Relaxed structures: Pbcn Mo2C(111) on Pbcn W2C(111)

1 cell of Mo2C(111) on 1 of W2C(111), with [10-1] along [10-1]; the film is strained by +0.1% and −0.3% in the plane and +0.2% along its normal. The learned potential PET-MAD placed the film on the substrate, for up to three pairs of terminations. DFT then relaxed up to 6 Å on each side of the interface, with the rest of the substrate held and the rest of the film rigid, and the same atoms of each slab alone.

The slab of Pbcn W2C(111) alone (16 C and 32 W atoms), relaxed in r2SCAN+rVV10:
48
Lattice="7.0081 0 0 -3.1585 6.9942 0 0 0 25.6" pbc="T T F"
C 1.949 1.044 7.24
W 1.748 3.14 7.311
C 0.426 4.691 7.387
W 4.013 1.179 7.512
W -0.048 0.94 7.895
C 3.947 5.856 8.046
W -0.972 6.046 8.041
C 5.487 2.454 8.06
W 1.878 5.849 8.402
W 4.026 3.86 8.634
W -0.132 3.543 9.147
W 2.16 1.665 9.457
W 5.043 1.383 10.014
W 4.084 6.45 10.241
C 3.601 2.844 10.448
C 2.002 6.293 10.445
W -0.094 6.162 10.649
W 2.175 4.263 11.013
C 1.661 0.636 11.242
C 0.086 4.136 11.206
W 5.009 4.026 11.447
W 0.198 2.099 11.695
W 3.115 1.776 12.233
W 2.117 6.916 12.47
W -1.989 6.613 13.008
W 0.212 4.672 13.234
C -0.274 1.068 13.489
C -1.881 4.541 13.462
W 3.038 4.406 13.639
W 5.332 2.532 14.069
C 1.629 5.891 14.226
C 3.232 2.401 14.276
W 1.127 2.249 14.535
W 3.322 0.324 14.726
W 3.085 6.989 15.267
W -1.769 5.151 15.475
W 1.147 4.837 16.003
W 3.423 2.878 16.315
C -0.32 6.299 16.488
C 1.326 2.787 16.635
W -0.807 2.63 16.733
W 1.378 0.744 16.987
W 4.349 0.511 17.297
C 6.377 0.667 17.521
C 4.763 3.992 17.498
W 3.362 5.53 17.578
W -0.739 5.184 18.078
W 1.473 3.903 18.366

The strained slab of Pbcn Mo2C(111) alone (16 C and 32 Mo atoms), relaxed in r2SCAN+rVV10:
48
Lattice="7.0081 0 0 -3.1585 6.9942 0 0 0 25.6" pbc="T T F"
Mo 4.304 2.627 7.252
Mo -0.488 1.358 7.535
Mo 2.504 0.968 8.055
C 1.064 2.478 8.126
C -0.57 5.821 8.133
Mo 1.455 5.943 8.319
Mo -2.563 5.715 8.661
Mo -0.399 3.835 8.879
C 4.492 3.683 8.996
C 6.134 0.173 9.072
Mo 2.399 3.584 9.309
Mo 4.662 1.62 9.613
Mo 0.578 1.308 10.109
Mo -0.433 6.477 10.354
Mo 2.48 6.154 10.863
Mo 4.669 4.223 11.089
C 2.579 4.079 11.342
C 4.186 0.584 11.392
Mo 0.491 3.932 11.548
Mo 2.762 2.06 11.958
C 0.68 1.917 12.131
C -0.918 5.4 12.113
Mo 5.608 1.796 12.371
Mo -2.366 6.841 12.606
Mo 0.536 6.539 13.132
Mo 2.697 4.683 13.394
Mo -1.402 4.371 13.88
Mo 0.8 2.436 14.155
C 5.739 2.339 14.402
C 4.157 5.817 14.371
Mo 3.666 2.183 14.574
Mo 5.916 0.312 14.953
C 3.829 0.15 15.141
C 2.233 3.607 15.161
Mo 1.756 0.011 15.339
Mo 0.791 5.066 15.615
Mo 3.665 4.8 16.132
Mo -1.08 2.929 16.453
Mo 1.813 2.635 16.963
Mo 3.954 0.59 17.154
Mo -0.189 0.424 17.531
C 1.889 0.604 17.486
C 0.345 4.013 17.551
Mo -1.152 5.524 17.694
Mo 1.777 5.32 18.132
C 5.365 1.766 18.168
Mo 4.051 3.308 18.31
C 3.86 5.431 18.297

The interface (32 C, 32 Mo and 32 W atoms), relaxed in r2SCAN+rVV10:
96
Lattice="7.0081 0 0 -3.1585 6.9942 0 0 0 38.4" pbc="T T F"
C 1.949 1.044 7.625
W 1.748 3.14 7.696
C 0.426 4.691 7.772
W 4.013 1.179 7.898
W -0.048 0.94 8.281
C 5.487 2.454 8.446
C 3.947 5.856 8.431
W -0.972 6.046 8.427
W 1.878 5.849 8.787
W 4.026 3.86 9.019
W -0.132 3.543 9.533
W 2.16 1.665 9.843
W 5.043 1.383 10.399
W 4.084 6.45 10.627
C 3.601 2.844 10.834
C 2.002 6.293 10.831
W -0.094 6.162 11.034
W 2.175 4.263 11.398
C 1.661 0.636 11.628
C 0.086 4.136 11.592
W 5.009 4.026 11.833
W 0.198 2.099 12.08
W 3.115 1.776 12.619
W 2.117 6.916 12.856
W -1.968 6.618 13.394
W 0.23 4.684 13.635
C -0.277 1.055 13.852
C -1.85 4.547 13.858
W 3.07 4.429 14.072
W 5.313 2.526 14.416
C 3.228 2.404 14.638
C 1.649 5.897 14.635
W 1.143 2.267 14.854
W 3.346 0.342 15.124
W 6.27 0.029 15.635
W -1.727 5.17 15.883
W 1.194 4.863 16.406
W 3.393 2.946 16.667
C 1.306 2.802 16.886
C -0.269 6.296 16.897
W -0.778 2.685 17.115
W 1.461 0.776 17.426
C 6.392 0.658 17.662
C 4.815 4.159 17.668
W 4.316 0.529 17.884
W 3.343 5.583 18.142
W -0.73 5.278 18.677
W 1.411 3.433 18.919
Mo 4.338 3.117 19.428
Mo -0.463 1.204 19.684
C 4.467 1.068 19.914
C 2.88 4.56 19.91
Mo 2.388 0.934 20.121
Mo 1.454 6.033 20.445
C 0.968 2.409 20.689
C -0.62 5.904 20.694
Mo 4.314 5.76 20.916
Mo -0.496 3.833 21.182
Mo 2.433 3.542 21.68
Mo 4.598 1.673 21.944
Mo 0.518 1.377 22.445
Mo -0.448 6.429 22.715
C -0.951 2.8 22.944
C -2.524 6.306 22.945
Mo 2.41 6.173 23.159
Mo 4.625 4.274 23.485
C 4.133 0.648 23.716
C 2.552 4.146 23.711
Mo 0.473 4.018 23.93
Mo 2.672 2.077 24.209
Mo 5.598 1.774 24.708
Mo -2.411 6.923 24.976
Mo 0.513 6.625 25.491
Mo 2.702 4.682 25.721
C 2.209 1.059 25.972
C 0.636 4.557 25.963
Mo -1.436 4.402 26.157
Mo 0.8 2.531 26.555
C 5.726 2.391 26.747
C 4.15 5.873 26.694
Mo 3.653 2.228 26.987
Mo 5.848 0.318 27.191
Mo 1.727 0.007 27.728
Mo 0.724 5.135 27.982
Mo 3.684 4.827 28.459
Mo -1.069 2.841 28.799
C 2.211 6.273 28.966
C 3.831 2.76 29.065
Mo 1.707 2.595 29.238
Mo 3.882 0.716 29.385
Mo -0.159 0.498 29.763
C 1.881 0.607 29.927
C 0.272 4.005 29.911
Mo -1.198 5.491 30.053
Mo 1.849 5.073 30.523
Mo 3.99 3.783 30.808

The strained slab of Pbcn Mo2C(111) alone (16 C and 32 Mo atoms), relaxed in r2SCAN+rVV10:
48
Lattice="7.0081 0 0 -3.1585 6.9942 0 0 0 25.6" pbc="T T F"
C 4.454 1.001 7.281
Mo 4.243 3.144 7.328
C 2.92 4.702 7.351
Mo -0.47 1.126 7.488
Mo 2.459 0.87 7.86
C 0.974 2.43 7.992
C -0.576 5.793 8.075
Mo 1.507 6.012 8.051
Mo 4.375 5.775 8.444
Mo -0.514 3.772 8.637
Mo 2.408 3.458 9.124
Mo 4.623 1.582 9.468
Mo 0.495 1.359 9.93
Mo -0.445 6.408 10.226
C -0.933 2.802 10.432
C -2.513 6.27 10.454
Mo 2.412 6.12 10.647
Mo 4.639 4.233 11.02
C 4.15 0.595 11.236
C 2.566 4.088 11.173
Mo 0.485 3.985 11.433
Mo 2.705 2.053 11.719
Mo 5.616 1.749 12.2
Mo -2.403 6.883 12.474
Mo 0.521 6.585 12.989
Mo 2.71 4.642 13.219
C 2.217 1.019 13.47
C 0.644 4.517 13.46
Mo -1.428 4.362 13.655
Mo 0.808 2.491 14.053
C 5.735 2.351 14.245
C 4.158 5.832 14.192
Mo 3.661 2.188 14.485
Mo 5.856 0.278 14.689
Mo -1.423 6.961 15.226
Mo 0.732 5.095 15.48
Mo 3.692 4.787 15.957
Mo -1.061 2.801 16.297
C 2.219 6.232 16.464
C 3.839 2.72 16.563
Mo 1.715 2.554 16.736
Mo 3.89 0.676 16.883
Mo -0.151 0.458 17.261
C 1.889 0.567 17.425
C 0.28 3.964 17.409
Mo -1.19 5.451 17.551
Mo 1.857 5.033 18.021
Mo 3.998 3.743 18.306

The interface (32 C, 32 Mo and 32 W atoms), relaxed in r2SCAN+rVV10:
96
Lattice="7.0081 0 0 -3.1585 6.9942 0 0 0 38.4" pbc="T T F"
W 2.164 1.686 7.505
W 4.957 1.338 8.015
C 2.015 6.231 8.035
C 3.628 2.968 8.052
W 4.041 6.448 8.236
W -0.004 6.199 8.611
C 0.04 4.157 8.839
W 2.134 4.277 8.806
C 1.646 0.659 9.11
W 4.998 4.066 9.178
W 0.145 2.177 9.398
W 3.134 1.812 10.059
W 2.156 6.933 10.255
W -1.972 6.616 10.833
W 0.239 4.709 11.042
C -0.252 1.104 11.244
C -1.85 4.551 11.238
W 3.066 4.438 11.449
W 5.336 2.534 11.81
C 1.658 5.897 12.042
C 3.243 2.419 12.063
W 1.146 2.286 12.254
W 3.36 0.355 12.514
W 6.273 0.038 13.045
W -1.733 5.177 13.282
W 1.199 4.876 13.803
W 3.401 2.95 14.071
C 1.317 2.808 14.278
C -0.269 6.307 14.283
W -0.769 2.692 14.514
W 1.469 0.786 14.835
C 6.393 0.664 15.064
C 4.821 4.163 15.068
W 4.306 0.534 15.278
W 3.356 5.598 15.546
W -0.723 5.287 16.066
W 1.432 3.441 16.304
W 4.36 3.132 16.845
W -0.456 1.21 17.091
C 4.469 1.071 17.312
C 2.895 4.566 17.321
W 2.389 0.953 17.529
W 1.465 6.039 17.857
C 0.966 2.427 18.084
C -0.609 5.925 18.094
W 4.322 5.791 18.311
W -0.499 3.853 18.575
W 2.418 3.554 19.099
Mo 4.582 1.697 19.349
Mo 0.5 1.388 19.85
Mo -0.453 6.468 20.119
C -0.96 2.825 20.338
C -2.535 6.329 20.34
Mo 2.394 6.191 20.552
Mo 4.62 4.3 20.872
C 4.138 0.669 21.123
C 2.551 4.163 21.116
Mo 0.477 4.029 21.343
Mo 2.67 2.09 21.6
Mo 5.602 1.808 22.103
Mo -2.405 6.94 22.368
Mo 0.516 6.631 22.884
Mo 2.717 4.693 23.135
C 2.214 1.069 23.368
C 0.642 4.571 23.37
Mo -1.433 4.438 23.594
Mo 0.784 2.542 23.908
C 5.72 2.412 24.141
C 4.139 5.913 24.135
Mo 3.642 2.285 24.356
Mo 5.83 0.338 24.629
Mo 1.754 0.047 25.14
Mo 0.756 5.185 25.402
Mo 3.668 4.877 25.893
Mo -1.132 2.936 26.16
C 3.801 2.82 26.372
C 2.221 6.317 26.39
Mo 1.726 2.679 26.593
Mo 3.968 0.799 26.969
C 1.887 0.662 27.168
C 0.291 4.106 27.165
Mo -0.186 0.514 27.37
Mo -1.139 5.587 27.604
Mo 1.715 5.284 28.152
Mo 3.882 3.416 28.387
Mo -0.117 3.091 28.99
Mo 2.027 1.157 29.202
C -1.623 4.561 29.348
C -0.012 1.076 29.532
Mo 4.924 0.957 29.603
Mo 3.886 6.024 29.791
Mo -0.161 5.783 30.184
C 3.411 2.259 30.305
C 1.866 5.991 30.32
Mo 2.082 3.893 30.407
Mo 4.838 3.532 30.925

The slab of Pbcn W2C(111) alone (16 C and 32 W atoms), relaxed in r2SCAN+rVV10:
48
Lattice="7.0081 0 0 -3.1585 6.9942 0 0 0 25.6" pbc="T T F"
W 2.164 1.686 7.143
W 4.957 1.338 7.654
C 3.628 2.968 7.691
C 2.015 6.231 7.673
W 4.041 6.448 7.874
W -0.004 6.199 8.249
W 2.134 4.277 8.444
C 0.04 4.157 8.477
C 1.646 0.659 8.748
W 4.998 4.066 8.817
W 0.145 2.177 9.037
W 3.134 1.812 9.698
W 2.156 6.933 9.893
W -1.972 6.616 10.471
W 0.239 4.709 10.68
C -0.252 1.104 10.883
C -1.85 4.551 10.876
W 3.066 4.438 11.088
W 5.336 2.534 11.448
C 3.243 2.419 11.701
C 1.658 5.897 11.68
W 1.146 2.286 11.893
W 3.36 0.355 12.152
W 6.273 0.038 12.684
W -1.733 5.177 12.921
W 1.186 4.879 13.44
W 3.408 2.953 13.699
C 1.304 2.817 13.908
C -0.266 6.329 13.916
W -0.784 2.688 14.102
W 1.489 0.808 14.5
C 6.406 0.682 14.714
C 4.814 4.123 14.731
W 4.312 0.525 14.943
W 3.376 5.606 15.163
W -0.732 5.291 15.709
W 1.381 3.439 15.931
W 4.366 3.133 16.565
W -0.481 1.217 16.742
C 2.856 4.606 16.897
W 2.393 0.97 17.114
C 4.485 1.122 17.117
W 1.386 6.069 17.387
W 4.33 5.827 17.727
W -0.472 3.916 17.934
C 0.886 2.278 17.957
C -0.642 6.029 17.963
W 2.345 3.559 18.463

The strained slab of Pbcn Mo2C(111) alone (16 C and 32 Mo atoms), relaxed in r2SCAN+rVV10:
48
Lattice="7.0081 0 0 -3.1585 6.9942 0 0 0 25.6" pbc="T T F"
Mo 4.688 1.673 7.115
Mo 0.488 1.302 7.686
C -0.882 2.934 7.673
C -2.493 6.182 7.707
Mo -0.463 6.341 7.901
Mo 2.489 6.121 8.213
C 2.543 4.067 8.481
Mo 4.616 4.23 8.509
C 4.176 0.614 8.655
Mo 0.507 3.989 8.866
Mo 2.656 2.049 9.061
Mo 5.661 1.751 9.651
Mo -2.394 6.903 9.909
Mo 0.503 6.589 10.413
Mo 2.715 4.679 10.645
C 2.228 1.068 10.884
C 0.629 4.521 10.889
Mo -1.452 4.375 11.105
Mo 0.808 2.509 11.487
C 5.733 2.36 11.676
C 4.145 5.851 11.681
Mo 3.64 2.234 11.904
Mo 5.847 0.297 12.165
Mo 1.759 0.005 12.674
Mo 0.761 5.143 12.935
Mo 3.673 4.835 13.427
Mo -1.127 2.894 13.693
C 3.807 2.778 13.906
C 2.226 6.274 13.923
Mo 1.731 2.637 14.127
Mo 3.973 0.757 14.503
C 1.892 0.62 14.702
C 0.297 4.064 14.699
Mo -0.181 0.472 14.904
Mo -1.134 5.544 15.138
Mo 1.72 5.242 15.685
Mo 3.887 3.373 15.921
Mo -0.111 3.049 16.523
Mo 2.032 1.115 16.735
C -1.618 4.519 16.881
Mo 4.929 0.914 17.137
C -0.007 1.034 17.066
Mo 3.891 5.982 17.325
Mo -0.156 5.74 17.718
C 3.416 2.217 17.839
Mo 2.087 3.85 17.941
C 1.871 5.949 17.853
Mo 4.843 3.49 18.458
